Relaxed structures from a DFT study of an O vacancy near the interface of Si4O5N2 on Si(001)

They can include metastable forms and reference structures, such as a clean host or a free molecule. Learned potentials proposed many of the starting structures, and made any amorphous part.

A periodic cell (H6N22O53Si154, charge +2), relaxed in r2SCAN:
235
Lattice="11.5491 0 0 0 11.5491 0 -0.5436 -0.5228 28.8671" pbc="T T T"
O 10.9 7.281 0.157
O 0.379 11.342 0.325
O 3.29 11.319 0.353
Si 9.28 3.831 0.541
Si 10.281 11.411 0.492
Si 2.182 3.545 0.647
O 5.135 6.011 0.597
Si 4.565 7.527 0.644
Si 4.938 11.251 0.608
Si 5.176 3.266 0.801
Si 9.454 7.435 0.986
Si 2.264 7.575 1.007
Si 1.829 11.344 1.128
Si 9.547 1.785 1.817
O 5.557 8.071 1.823
Si 5.462 5.22 2.032
Si 1.787 5.517 2.036
Si 9.532 9.565 1.963
Si 5.483 1.455 2.14
Si 9.373 5.504 2.218
Si 1.823 1.826 2.255
Si 5.527 9.652 2.292
Si 1.802 9.399 2.389
Si 7.578 1.715 3.267
Si 11.337 1.856 3.415
Si 11.392 5.546 3.422
Si 7.386 5.589 3.409
Si 7.607 9.648 3.398
Si 3.643 5.541 3.506
Si 11.319 9.457 3.512
Si 3.693 1.713 3.629
Si 3.673 9.553 3.739
Si 7.491 3.646 4.741
Si 7.494 7.599 4.704
Si 7.579 -0.071 4.829
Si 11.353 7.491 4.813
Si 11.356 11.441 4.798
Si 3.693 3.676 4.927
Si 11.369 3.701 4.871
Si 3.697 7.495 4.88
Si 3.642 11.43 5.061
Si 9.401 7.533 6.133
Si 9.468 -0.104 6.204
Si 1.74 3.679 6.24
Si 5.641 3.668 6.22
Si 9.408 3.699 6.169
Si 1.731 7.534 6.186
Si 5.639 7.553 6.185
Si 5.657 11.426 6.23
Si 1.663 -0.113 6.261
Si 9.42 5.63 7.54
Si 1.717 9.471 7.543
Si 9.446 9.476 7.513
Si 1.726 1.782 7.622
Si 5.624 1.769 7.603
Si 9.455 1.796 7.579
Si 1.744 5.627 7.58
Si 5.642 5.625 7.554
Si 5.619 9.479 7.557
Si 3.681 1.76 8.932
Si 7.537 1.763 8.948
Si 3.698 5.641 8.917
Si 7.533 5.638 8.945
Si 11.353 5.64 8.925
Si 3.655 9.5 8.879
Si 7.539 9.493 8.912
Si 11.357 9.491 8.905
Si 11.364 1.785 8.963
Si -0.165 -0.154 10.312
Si 3.668 -0.16 10.291
Si 7.531 -0.154 10.319
Si -0.167 3.706 10.293
Si 3.687 3.691 10.265
Si 7.525 3.692 10.272
Si -0.166 7.59 10.271
Si 3.666 7.598 10.258
Si 7.535 7.585 10.278
Si 1.775 3.678 11.642
Si 5.606 3.701 11.633
Si 9.441 3.657 11.615
Si 9.467 7.619 11.627
Si 5.591 7.668 11.616
Si 1.768 -0.157 11.693
Si 5.576 -0.151 11.67
Si 9.463 -0.145 11.68
Si 1.753 7.573 11.658
Si 9.491 5.626 12.839
Si 5.55 5.707 12.857
Si 5.572 1.776 13.018
Si 9.45 1.772 13.049
Si 1.765 5.607 12.968
Si 1.757 1.774 13.059
Si 1.818 9.473 13.08
Si 5.626 9.532 13.112
Si 9.46 9.506 13.07
Si 7.536 5.799 14.064
Si -0.21 5.458 14.26
Si 3.706 5.686 14.322
Si -0.178 1.73 14.441
Si 7.49 1.748 14.391
Si 3.682 1.825 14.447
Si -0.142 9.437 14.401
Si 3.724 9.472 14.534
Si 7.569 9.643 14.518
Si 7.329 3.882 15.301
Si -0.089 7.383 15.534
Si 7.575 7.579 15.608
Si -0.167 -0.215 15.796
Si 3.737 -0.091 15.822
Si -0.26 3.631 15.837
Si 3.625 3.818 15.756
Si 3.77 7.489 15.881
Si 7.625 0.003 16.054
Si 9.065 3.891 16.78
Si 5.63 4.477 16.828
Si 9.542 7.13 16.827
Si 1.721 6.864 16.929
Si 1.751 0.172 17.046
Si 5.824 6.839 16.974
H 1.732 1.67 17.056
Si 1.711 4.359 17.081
Si 5.581 -0.037 17.324
N 9.308 5.465 17.422
Si 9.695 -0.025 17.464
O 8.296 2.797 17.805
O 1.406 7.803 18.234
O 5.355 10.103 18.196
N 5.646 1.342 18.442
O 6.029 3.963 18.365
O 9.492 10.213 18.391
O 10.234 1.133 18.517
O 6.356 7.059 18.512
N 9.858 7.647 18.478
Si 6.891 2.609 18.634
O 1.962 3.684 18.559
Si 9.729 6.009 18.976
Si 1.828 -0.093 19.39
O 11.142 5.389 19.467
Si 9.533 8.999 19.489
N 3.553 -0.138 19.626
O 3.423 8.645 19.591
Si 4.44 9.914 19.558
Si 1.815 8.341 19.697
Si 4.527 1.295 19.807
Si 7.205 7.112 19.903
Si 10.843 1.295 20.04
N 1.024 1.45 19.968
Si 1.905 3.004 20.043
N 1.141 9.936 20.028
O 7.385 2.326 20.136
N 8.495 5.92 20.127
N 7.936 8.688 20.088
N 3.468 2.495 20.574
O 1.336 7.076 20.685
O 7.569 -0.286 20.828
O 10.534 -0.064 20.849
Si 0.443 5.664 20.831
O 5.467 9.671 20.781
O 10.128 2.466 20.91
H 6.184 6.913 20.93
O 1.318 4.259 20.993
Si 7.061 9.753 21.094
Si -0.236 10.078 21.096
Si 7.031 1.188 21.262
N 5.352 1.134 21.359
Si 9.001 5.633 21.738
N 10.736 5.861 22.029
H 2.884 0.493 22.083
Si 3.857 1.586 22.082
O 8.606 4.146 22.22
Si 9.235 2.663 22.276
O 7.972 1.656 22.488
O 8.095 6.691 22.564
O 7.317 9.275 22.636
O 0.45 10.322 22.603
Si 7.216 7.809 23.326
O 5.628 7.422 23.362
O 10.158 2.463 23.574
O 3.912 2.024 23.652
H 1.24 4.722 23.733
Si 10.937 6.146 23.722
O 10.748 7.729 24.064
Si 0.954 10.849 24.087
O 2.463 -0.095 24.332
H 7.054 4.355 24.341
N 0.842 5.454 24.307
O 3.207 8.082 24.326
O 9.628 5.509 24.464
O 0.007 0.515 24.571
Si 4.686 7.504 24.676
Si 3.53 1.001 24.901
Si 10.477 1.649 24.928
N 7.811 7.73 24.932
N 0.848 9.46 25.086
N 7.087 4.933 25.17
Si 8.363 6.066 25.316
Si 10.877 8.74 25.331
O 4.866 0.235 25.416
O 4.577 6.02 25.367
O 9.761 9.901 25.438
Si 2.169 8.493 25.524
O 9.195 0.92 25.609
N 5.353 8.61 25.82
O 11.029 2.745 25.974
Si 1.331 5.541 25.958
Si 7.036 8.819 26.037
N 7.25 10.543 26.025
O 2.996 1.918 26.132
Si 5.707 5.136 26.156
O 1.795 7.067 26.215
Si 8.878 11.011 26.235
O 2.45 4.451 26.394
Si 5.903 -0.093 26.634
O 2.923 9.375 26.645
O 10.864 7.9 26.713
N 5.068 3.66 26.783
N 8.846 6.139 26.946
Si 3.376 3.262 26.989
N -0.015 5.24 27.005
Si 4.418 9.095 27.157
O 6.464 1.286 27.284
Si -0.412 3.598 27.33
O 6.264 6.017 27.419
Si 10.438 6.498 27.414
O 7.425 8.371 27.561
O 9.207 11.007 27.836
Si 6.055 2.739 27.901
Si 7.599 6.782 27.938
N 5.07 10.531 27.876
O 0.682 2.822 28.226
O 4.343 7.891 28.22
O 9.851 3.567 28.282
O 7.394 3.434 28.488
H 1.191 7.299 28.524
N 3.168 2.965 28.723

A periodic cell (H6N22O53Si154, charge +1, net moment 1 μB), relaxed in r2SCAN:
235
Lattice="11.5491 0 0 0 11.5491 0 -0.5436 -0.5228 28.8671" pbc="T T T"
O 10.927 7.389 0.176
O 0.407 11.349 0.29
O 3.31 11.325 0.306
Si 10.315 11.423 0.507
Si 2.192 3.577 0.639
Si 9.315 3.884 0.617
O 5.16 6.045 0.58
Si 4.577 7.555 0.634
Si 4.95 11.274 0.63
Si 5.215 3.314 0.859
Si 9.482 7.485 1.031
Si 2.278 7.598 1.008
Si 1.855 11.354 1.114
Si 9.559 1.797 1.804
O 5.579 8.098 1.797
Si 5.475 5.273 2.041
Si 1.778 5.535 2.008
Si 9.545 9.608 1.98
Si 5.484 1.47 2.139
Si 1.828 1.835 2.209
Si 9.373 5.551 2.257
Si 5.537 9.677 2.282
Si 1.815 9.427 2.373
Si 7.583 1.72 3.258
Si 11.348 1.851 3.401
Si 7.38 5.624 3.43
Si 11.402 5.562 3.434
Si 7.607 9.661 3.398
Si 3.635 5.562 3.493
Si 11.337 9.454 3.514
Si 3.681 1.724 3.618
Si 3.686 9.559 3.728
Si 7.483 3.647 4.724
Si 7.484 7.618 4.713
Si 7.57 -0.063 4.822
Si 11.363 3.692 4.849
Si 11.343 7.497 4.812
Si 11.352 11.442 4.78
Si 3.682 3.682 4.901
Si 3.681 7.507 4.866
Si 3.625 11.441 5.037
Si 9.393 7.519 6.135
Si 1.728 3.664 6.222
Si 5.626 3.654 6.199
Si 9.397 3.682 6.152
Si 1.719 7.521 6.178
Si 5.62 7.542 6.178
Si 1.654 11.416 6.245
Si 5.638 11.412 6.212
Si 9.464 11.425 6.191
Si 5.624 5.603 7.53
Si 9.397 5.607 7.527
Si 1.686 9.454 7.526
Si 5.589 9.464 7.539
Si 9.421 9.458 7.507
Si 5.602 1.748 7.58
Si 1.701 1.761 7.597
Si 9.431 1.774 7.563
Si 1.718 5.608 7.555
Si 3.654 1.719 8.902
Si 7.508 1.728 8.933
Si 11.341 1.75 8.946
Si 3.67 5.601 8.883
Si 7.505 5.596 8.929
Si 11.331 5.6 8.908
Si 3.622 9.461 8.858
Si 7.506 9.456 8.9
Si 11.334 9.453 8.897
Si 3.649 3.648 10.225
Si 3.626 7.55 10.229
Si 7.486 3.651 10.261
Si 11.349 3.666 10.279
Si 7.49 7.539 10.264
Si 11.345 7.547 10.258
Si 3.625 11.344 10.264
Si 7.486 11.35 10.309
Si 11.344 11.355 10.3
Si 1.75 3.612 11.608
Si 9.406 3.608 11.592
Si 5.548 3.653 11.596
Si 1.722 7.5 11.629
Si 5.536 7.598 11.588
Si 9.424 7.552 11.601
Si 5.519 11.337 11.645
Si 9.421 -0.205 11.664
Si 1.734 11.328 11.67
Si 5.469 5.638 12.844
Si 9.442 5.569 12.831
Si 1.729 5.528 12.942
Si 1.72 1.708 13.03
Si 5.491 1.726 12.968
Si 9.396 1.718 13.02
Si 1.772 9.398 13.046
Si 9.405 9.43 13.048
Si 5.56 9.456 13.079
Si 7.46 5.71 14.016
Si -0.237 5.361 14.224
Si 7.408 1.714 14.308
Si 3.634 5.599 14.343
Si -0.223 1.654 14.389
Si 3.633 1.768 14.432
Si -0.188 9.315 14.359
Si 3.665 9.369 14.514
Si 7.502 9.554 14.479
Si 7.26 3.812 15.284
Si -0.124 7.268 15.521
Si 7.457 7.477 15.566
Si -0.259 11.232 15.718
Si 3.712 -0.176 15.775
Si 11.233 3.534 15.803
Si 3.543 3.728 15.802
Si 7.513 -0.037 15.929
Si 3.669 7.401 15.912
Si 9.443 6.919 16.633
Si 9.016 3.753 16.722
Si 5.568 4.38 16.814
Si 1.686 0.063 16.906
Si 5.731 6.721 16.956
Si 1.63 6.779 16.999
H 1.647 1.542 17.118
Si 1.596 4.23 17.11
Si 9.543 -0.003 17.244
Si 5.539 -0.11 17.292
N 9.247 5.326 17.412
O 8.256 2.671 17.783
O 5.387 10.029 18.218
O 9.143 10.257 18.243
N 9.68 7.57 18.307
O 1.305 7.779 18.302
N 5.605 1.269 18.438
O 5.998 3.89 18.372
O 10.143 0.975 18.487
O 6.274 6.912 18.529
Si 6.852 2.532 18.606
O 1.697 3.377 18.582
Si 9.646 5.942 18.924
Si 8.888 8.867 18.879
Si 1.865 -0.277 19.18
O 11.095 5.453 19.469
Si 4.433 9.834 19.541
N 3.539 -0.221 19.58
O 3.409 8.565 19.588
Si 4.487 1.22 19.786
Si 1.803 8.255 19.756
Si 7.075 6.918 19.928
Si 10.642 1.065 20.004
N 7.741 8.589 20.026
O 7.371 2.273 20.114
Si 1.811 2.882 20.106
N 8.471 5.865 20.143
N 1.207 9.893 20.13
N 0.904 1.044 20.156
N 3.365 2.372 20.595
O 1.381 6.976 20.738
O 7.528 -0.339 20.787
Si 0.404 5.623 20.843
O 5.395 9.641 20.83
O 10.461 -0.332 20.875
O 10.071 2.273 20.907
O 1.209 4.15 21.001
H 6.093 6.728 20.988
Si 6.992 9.72 21.094
Si 7.011 1.148 21.236
Si 0.481 10.965 21.237
N 5.332 1.107 21.326
Si 9.014 5.595 21.762
Si 3.875 1.538 22.113
N 10.737 5.857 22.05
H 2.976 0.389 22.195
O 8.674 4.081 22.221
Si 9.229 2.571 22.301
O 7.936 1.599 22.485
O 8.079 6.654 22.553
O 7.365 9.231 22.587
O 0.801 10.94 22.771
Si 7.246 7.792 23.344
O 5.657 7.438 23.367
O 3.979 2.09 23.636
O 10.207 2.329 23.551
Si 10.98 6.18 23.743
H 1.184 4.649 23.829
O 10.85 7.777 24.053
N 0.878 5.474 24.328
O 3.258 8.122 24.309
H 7.114 4.376 24.387
Si 1.12 11.092 24.386
O 9.651 5.567 24.457
O 2.641 0.016 24.561
Si 4.728 7.534 24.696
O 0.16 0.7 24.943
N 7.862 7.77 24.931
Si 3.695 1.165 24.993
Si 10.479 1.741 25.043
N 0.908 9.553 25.066
N 7.136 4.982 25.194
Si 10.932 8.817 25.314
O 4.629 6.054 25.382
Si 8.409 6.11 25.355
O 9.822 9.985 25.369
O 5.044 0.423 25.453
Si 2.227 8.562 25.504
O 9.199 0.965 25.638
N 5.397 8.653 25.815
O 10.858 2.971 25.991
Si 1.371 5.612 25.991
Si 7.075 8.861 26.048
N 7.299 10.579 26.031
O 3.076 2.077 26.154
Si 5.761 5.181 26.195
O 1.8 7.156 26.172
Si 8.924 11.036 26.248
O 2.523 4.574 26.445
O 2.982 9.443 26.612
Si 5.995 -0.032 26.707
O 10.887 7.996 26.699
N 5.14 3.716 26.832
N 0.034 5.347 27.041
N 8.904 6.204 26.966
Si 3.44 3.384 27.072
Si 4.463 9.142 27.166
O 6.559 1.326 27.388
Si -0.393 3.718 27.394
O 6.32 6.091 27.424
Si 10.485 6.602 27.446
O 7.477 8.419 27.561
O 9.262 10.993 27.827
N 5.115 10.571 27.88
Si 6.121 2.794 27.976
Si 7.652 6.837 27.977
O 0.77 2.88 28.129
O 4.347 7.912 28.189
O 9.963 3.7 28.445
O 7.485 3.505 28.472
H 1.229 7.333 28.515
N 3.212 3.031 28.759

A periodic cell (H6N22O53Si154, charge +1, net moment 1 μB), relaxed in r2SCAN:
235
Lattice="11.5491 0 0 0 11.5491 0 -0.5436 -0.5228 28.8671" pbc="T T T"
O 10.94 7.395 0.171
O 3.323 11.336 0.312
O 0.417 11.36 0.297
Si 10.325 11.436 0.5
Si 2.202 3.587 0.633
Si 9.329 3.896 0.612
O 5.167 6.053 0.583
Si 4.588 7.566 0.635
Si 4.964 11.282 0.626
Si 5.224 3.321 0.854
Si 9.494 7.494 1.021
Si 2.288 7.61 1.004
Si 1.867 11.365 1.116
Si 9.57 1.809 1.803
O 5.582 8.102 1.81
Si 5.484 5.279 2.04
Si 1.79 5.546 2.005
Si 9.556 9.616 1.974
Si 5.494 1.479 2.138
Si 1.84 1.847 2.209
Si 9.386 5.563 2.253
Si 5.546 9.685 2.282
Si 1.826 9.437 2.373
Si 7.593 1.73 3.259
Si 11.358 1.863 3.401
Si 7.392 5.631 3.426
Si 11.413 5.573 3.432
Si 7.619 9.669 3.395
Si 3.645 5.571 3.492
Si 11.347 9.465 3.512
Si 3.693 1.734 3.618
Si 3.695 9.569 3.729
Si 7.494 3.657 4.724
Si 7.493 7.626 4.709
Si 7.579 -0.054 4.82
Si 11.375 3.704 4.849
Si 11.352 7.508 4.81
Si 11.36 11.453 4.778
Si 3.693 3.692 4.9
Si 3.691 7.517 4.864
Si 3.634 11.452 5.037
Si 9.401 7.529 6.132
Si 1.739 3.674 6.222
Si 5.636 3.664 6.2
Si 9.409 3.692 6.153
Si 1.728 7.531 6.177
Si 5.629 7.551 6.176
Si 1.661 11.427 6.244
Si 5.647 11.422 6.211
Si 9.472 11.435 6.19
Si 5.634 5.615 7.533
Si 9.405 5.618 7.527
Si 1.693 9.464 7.524
Si 5.599 9.472 7.539
Si 9.429 9.467 7.507
Si 1.71 1.77 7.599
Si 5.611 1.757 7.581
Si 9.44 1.783 7.565
Si 1.729 5.618 7.557
Si 3.663 1.728 8.904
Si 7.517 1.737 8.935
Si 11.351 1.758 8.947
Si 3.679 5.612 8.888
Si 7.515 5.606 8.93
Si 11.34 5.61 8.907
Si 3.63 9.471 8.856
Si 7.514 9.463 8.901
Si 11.342 9.461 8.895
Si 3.658 3.657 10.226
Si 3.635 7.564 10.232
Si -0.194 3.675 10.277
Si 7.495 3.661 10.262
Si 7.5 7.547 10.267
Si 11.354 7.556 10.258
Si -0.195 11.361 10.298
Si 3.635 11.351 10.263
Si 7.495 11.36 10.309
Si 5.529 -0.204 11.648
Si 1.755 3.624 11.61
Si 9.414 3.617 11.594
Si 5.556 3.66 11.599
Si 1.727 7.512 11.637
Si 5.546 7.606 11.596
Si 9.435 7.56 11.606
Si 9.431 -0.199 11.663
Si 1.744 11.333 11.67
Si 9.448 5.575 12.834
Si 5.479 5.645 12.85
Si 1.729 1.717 13.026
Si 5.508 1.732 12.972
Si 9.406 1.725 13.017
Si 1.732 5.538 12.95
Si 9.416 9.44 13.049
Si 1.777 9.409 13.06
Si 5.575 9.464 13.089
Si 7.469 5.724 14.019
Si -0.235 5.377 14.23
Si 7.422 1.708 14.311
Si 3.64 5.608 14.341
Si -0.209 1.661 14.381
Si 3.64 1.775 14.426
Si -0.183 9.329 14.369
Si 3.678 9.377 14.518
Si 7.516 9.56 14.479
Si 7.278 3.813 15.268
Si -0.147 7.28 15.535
Si 7.477 7.484 15.569
Si -0.243 11.252 15.724
Si 3.725 -0.166 15.773
Si 11.239 3.536 15.8
Si 3.554 3.737 15.797
Si 7.533 -0.033 15.946
Si 3.684 7.405 15.912
Si 9.023 3.76 16.72
Si 9.433 6.953 16.711
Si 5.586 4.385 16.803
Si 1.705 0.075 16.912
Si 5.75 6.737 16.96
Si 1.631 6.807 16.997
H 1.679 1.559 17.087
Si 1.608 4.233 17.122
Si 5.549 -0.114 17.294
Si 9.554 -0.103 17.295
N 9.261 5.313 17.407
O 8.269 2.65 17.752
O 9.18 10.103 18.118
O 5.356 10.019 18.183
O 6.019 3.88 18.346
N 9.701 7.532 18.336
O 1.321 7.806 18.292
N 5.62 1.264 18.431
O 10.133 0.923 18.507
O 6.272 6.902 18.518
Si 6.873 2.523 18.594
O 1.727 3.39 18.584
Si 9.671 5.93 18.93
Si 1.882 -0.253 19.192
Si 9.316 8.915 19.222
O 11.113 5.389 19.469
Si 4.446 9.833 19.54
N 3.556 -0.213 19.583
O 3.407 8.576 19.601
Si 4.509 1.222 19.789
Si 1.8 8.27 19.759
Si 7.134 6.993 19.893
Si 10.657 1.093 20.012
N 7.798 8.604 19.994
N 0.924 1.078 20.143
O 7.394 2.27 20.1
Si 1.831 2.881 20.111
N 8.482 5.857 20.138
N 1.215 9.92 20.128
N 3.39 2.377 20.593
O 1.377 6.978 20.72
O 7.558 -0.337 20.771
Si 0.412 5.612 20.838
O 5.431 9.652 20.804
O 10.477 -0.259 20.941
O 10.087 2.325 20.882
O 1.24 4.151 21.009
H 6.148 6.782 20.953
Si 7.042 9.698 21.051
Si 7.042 1.139 21.225
Si 0.486 10.968 21.249
N 5.359 1.116 21.323
Si 9.017 5.602 21.75
N 10.749 5.851 22.047
Si 3.905 1.545 22.112
H 3.005 0.398 22.2
O 8.679 4.093 22.238
Si 9.247 2.59 22.289
O 7.967 1.602 22.47
O 8.104 6.655 22.572
O 7.37 9.249 22.581
O 0.847 10.932 22.774
Si 7.264 7.811 23.327
O 5.675 7.443 23.369
O 10.235 2.333 23.533
O 4.003 2.098 23.637
Si 10.993 6.186 23.733
H 1.238 4.69 23.805
O 10.868 7.785 24.046
N 0.894 5.487 24.326
O 3.272 8.129 24.314
H 7.112 4.416 24.365
Si 1.143 11.096 24.388
O 9.678 5.577 24.474
O 2.663 0.021 24.571
Si 4.745 7.543 24.693
O 0.179 0.704 24.936
N 7.876 7.785 24.924
Si 3.715 1.174 24.991
Si 10.499 1.747 25.025
N 0.924 9.559 25.074
N 7.152 4.991 25.194
Si 8.423 6.126 25.345
Si 10.947 8.822 25.306
O 4.642 6.064 25.386
O 9.839 9.993 25.368
O 5.064 0.437 25.459
Si 2.242 8.566 25.51
O 9.217 0.973 25.625
N 5.412 8.663 25.815
O 10.872 2.974 25.984
Si 1.383 5.621 25.986
Si 7.092 8.871 26.04
N 7.316 10.59 26.033
O 3.093 2.085 26.154
Si 5.778 5.192 26.192
O 1.816 7.162 26.184
Si 8.942 11.047 26.239
O 2.535 4.582 26.447
O 2.996 9.446 26.621
Si 6.014 -0.022 26.708
O 10.899 8.002 26.695
N 5.154 3.726 26.833
N 0.045 5.353 27.038
N 8.911 6.213 26.963
Si 3.454 3.393 27.067
Si 4.482 9.151 27.164
O 6.578 1.335 27.396
Si -0.383 3.724 27.382
O 6.329 6.096 27.431
Si 10.494 6.608 27.438
O 7.487 8.43 27.558
O 9.279 11.012 27.822
N 5.13 10.582 27.882
Si 6.133 2.804 27.973
Si 7.662 6.848 27.969
O 0.775 2.887 28.13
O 4.371 7.928 28.199
O 9.972 3.704 28.436
O 7.492 3.518 28.482
H 1.238 7.343 28.513
N 3.221 3.04 28.758

A periodic cell (H6N22O53Si154, charge +1, net moment 1 μB), relaxed in r2SCAN:
235
Lattice="11.5491 0 0 0 11.5491 0 -0.5436 -0.5228 28.8671" pbc="T T T"
O 10.933 7.369 0.177
O 3.316 11.332 0.314
O 0.408 11.357 0.302
Si 10.316 11.423 0.508
Si 2.206 3.579 0.642
Si 9.32 3.882 0.61
O 5.169 6.046 0.587
Si 4.587 7.557 0.639
Si 4.958 11.274 0.622
Si 5.224 3.314 0.849
Si 9.485 7.479 1.02
Si 2.286 7.603 1.006
Si 1.86 11.361 1.117
Si 9.566 1.801 1.807
O 5.576 8.096 1.816
Si 5.483 5.27 2.042
Si 1.79 5.541 2.011
Si 9.553 9.602 1.977
Si 5.492 1.473 2.136
Si 1.84 1.841 2.216
Si 9.377 5.551 2.255
Si 5.542 9.681 2.282
Si 1.823 9.432 2.373
Si 7.589 1.728 3.261
Si 11.357 1.862 3.404
Si 7.387 5.629 3.432
Si 11.409 5.569 3.431
Si 7.615 9.666 3.397
Si 3.645 5.57 3.496
Si 11.345 9.46 3.514
Si 3.694 1.732 3.621
Si 3.692 9.569 3.731
Si 7.493 3.656 4.729
Si 7.491 7.626 4.713
Si 7.579 -0.055 4.821
Si 11.352 7.505 4.812
Si 11.361 11.452 4.778
Si 3.694 3.692 4.904
Si 11.375 3.704 4.852
Si 3.692 7.517 4.867
Si 3.635 11.452 5.04
Si 9.402 7.532 6.135
Si 9.474 -0.109 6.189
Si 1.74 3.679 6.226
Si 5.636 3.669 6.206
Si 9.409 3.697 6.156
Si 1.729 7.534 6.179
Si 5.629 7.555 6.181
Si 1.662 11.431 6.245
Si 5.648 11.425 6.213
Si 5.636 5.621 7.54
Si 9.407 5.623 7.533
Si 1.696 9.47 7.526
Si 5.601 9.478 7.544
Si 9.433 9.474 7.507
Si 1.712 1.775 7.601
Si 5.613 1.761 7.583
Si 9.444 1.788 7.565
Si 1.732 5.624 7.563
Si 3.665 1.737 8.907
Si 7.521 1.746 8.934
Si 11.354 1.767 8.949
Si 3.681 5.623 8.896
Si 7.518 5.615 8.938
Si 11.343 5.62 8.913
Si 3.632 9.482 8.86
Si 7.521 9.476 8.901
Si 11.345 9.473 8.896
Si 3.662 3.665 10.232
Si 3.64 7.579 10.24
Si -0.19 -0.176 10.302
Si 3.638 -0.186 10.269
Si 7.501 -0.176 10.309
Si -0.189 3.684 10.281
Si 7.499 3.666 10.265
Si -0.19 7.57 10.261
Si 7.508 7.564 10.268
Si 5.537 -0.186 11.648
Si 1.76 3.633 11.616
Si 9.42 3.626 11.598
Si 5.562 3.667 11.604
Si 1.73 7.533 11.644
Si 5.557 7.634 11.598
Si 9.441 7.581 11.61
Si 1.746 -0.198 11.677
Si 9.435 -0.178 11.665
Si 9.458 5.591 12.828
Si 5.497 5.666 12.836
Si 1.744 5.553 12.946
Si 1.731 1.73 13.04
Si 5.505 1.741 12.983
Si 9.419 1.739 13.03
Si 1.782 9.431 13.071
Si 5.58 9.494 13.097
Si 9.422 9.465 13.053
Si 7.481 5.737 14.016
Si -0.228 5.384 14.222
Si 7.428 1.732 14.312
Si 3.666 5.633 14.319
Si -0.202 1.673 14.407
Si 3.64 1.773 14.443
Si -0.184 9.372 14.38
Si 3.685 9.417 14.528
Si 7.527 9.601 14.488
Si 7.288 3.834 15.277
Si -0.112 7.304 15.503
Si 7.483 7.513 15.56
Si -0.205 -0.274 15.773
Si 3.69 -0.151 15.825
Si -0.293 3.558 15.815
Si 3.575 3.763 15.76
Si 3.702 7.434 15.888
Si 7.535 0.014 15.967
Si 9.465 6.947 16.645
Si 9.03 3.776 16.733
Si 5.588 4.404 16.805
Si 1.659 6.813 16.958
Si 5.754 6.753 16.953
Si 1.7 0.068 17.05
H 1.688 1.564 17.129
Si 1.654 4.293 17.079
Si 5.539 -0.071 17.313
Si 9.583 0.032 17.319
N 9.258 5.353 17.402
O 8.262 2.688 17.777
O 5.378 10.072 18.229
O 9.147 10.251 18.221
N 9.688 7.59 18.309
O 1.328 7.77 18.267
N 5.603 1.301 18.447
O 6.021 3.919 18.354
O 10.166 0.991 18.536
O 6.293 6.936 18.519
Si 6.859 2.551 18.617
O 1.871 3.577 18.553
Si 9.655 5.96 18.925
Si 8.915 8.886 18.917
Si 1.802 -0.185 19.392
O 11.102 5.468 19.448
O 3.422 8.58 19.541
N 3.525 -0.189 19.629
Si 4.412 9.872 19.551
Si 1.817 8.266 19.723
Si 4.484 1.255 19.809
Si 7.083 6.936 19.93
Si 10.796 1.097 20.049
N 0.971 1.324 19.984
Si 1.829 2.909 20.037
N 7.745 8.606 20.036
O 7.369 2.295 20.123
N 8.475 5.879 20.134
N 1.184 9.848 20.156
N 3.405 2.44 20.575
O 1.398 6.98 20.701
O 7.519 -0.324 20.795
O 10.528 -0.331 20.802
Si 0.426 5.627 20.822
O 5.389 9.642 20.828
O 10.095 2.26 20.935
O 1.218 4.172 20.963
H 6.09 6.738 20.977
Si 6.98 9.738 21.101
Si 7.006 1.167 21.25
N 5.329 1.123 21.349
Si 0.052 10.153 21.444
Si 9.027 5.597 21.754
N 10.749 5.867 22.034
Si 3.855 1.59 22.105
H 2.907 0.481 22.176
O 8.682 4.086 22.203
Si 9.244 2.573 22.299
O 7.939 1.613 22.493
O 8.085 6.658 22.541
O 7.357 9.236 22.592
O 0.748 10.858 22.733
Si 7.249 7.79 23.337
O 5.66 7.431 23.365
O 3.978 2.105 23.647
O 10.189 2.359 23.578
Si 10.985 6.173 23.73
H 1.208 4.659 23.805
O 10.848 7.762 24.074
N 0.881 5.466 24.322
O 3.26 8.118 24.313
Si 1.099 11.059 24.317
H 7.124 4.358 24.388
O 9.655 5.555 24.444
O 2.62 0.005 24.517
Si 4.729 7.53 24.692
O 0.152 0.673 24.905
N 7.863 7.761 24.926
Si 3.675 1.145 24.97
Si 10.489 1.725 25.036
N 0.91 9.542 25.08
N 7.141 4.973 25.189
Si 8.416 6.101 25.343
Si 10.941 8.806 25.328
O 5.022 0.396 25.443
O 4.632 6.049 25.381
O 9.819 9.966 25.386
Si 2.227 8.555 25.509
O 9.208 0.956 25.649
N 5.401 8.645 25.815
O 10.881 2.939 26.006
Si 1.376 5.6 25.98
Si 7.08 8.855 26.04
N 7.3 10.573 26.028
O 3.078 2.046 26.161
Si 5.765 5.174 26.186
O 1.811 7.14 26.177
Si 8.926 11.029 26.25
O 2.523 4.553 26.434
O 2.985 9.427 26.624
Si 5.987 -0.039 26.688
O 10.899 7.99 26.718
N 5.141 3.709 26.825
N 0.042 5.334 27.038
N 8.911 6.195 26.958
Si 3.442 3.364 27.057
Si 4.471 9.135 27.164
O 6.552 1.32 27.371
Si -0.384 3.706 27.393
O 6.325 6.078 27.422
Si 10.493 6.588 27.443
O 7.483 8.412 27.555
O 9.254 10.986 27.836
N 5.119 10.568 27.878
Si 6.125 2.787 27.961
Si 7.658 6.829 27.962
O 0.77 2.874 28.15
O 4.37 7.915 28.202
O 9.969 3.702 28.446
O 7.49 3.491 28.468
H 1.235 7.334 28.515
N 3.219 3.03 28.756
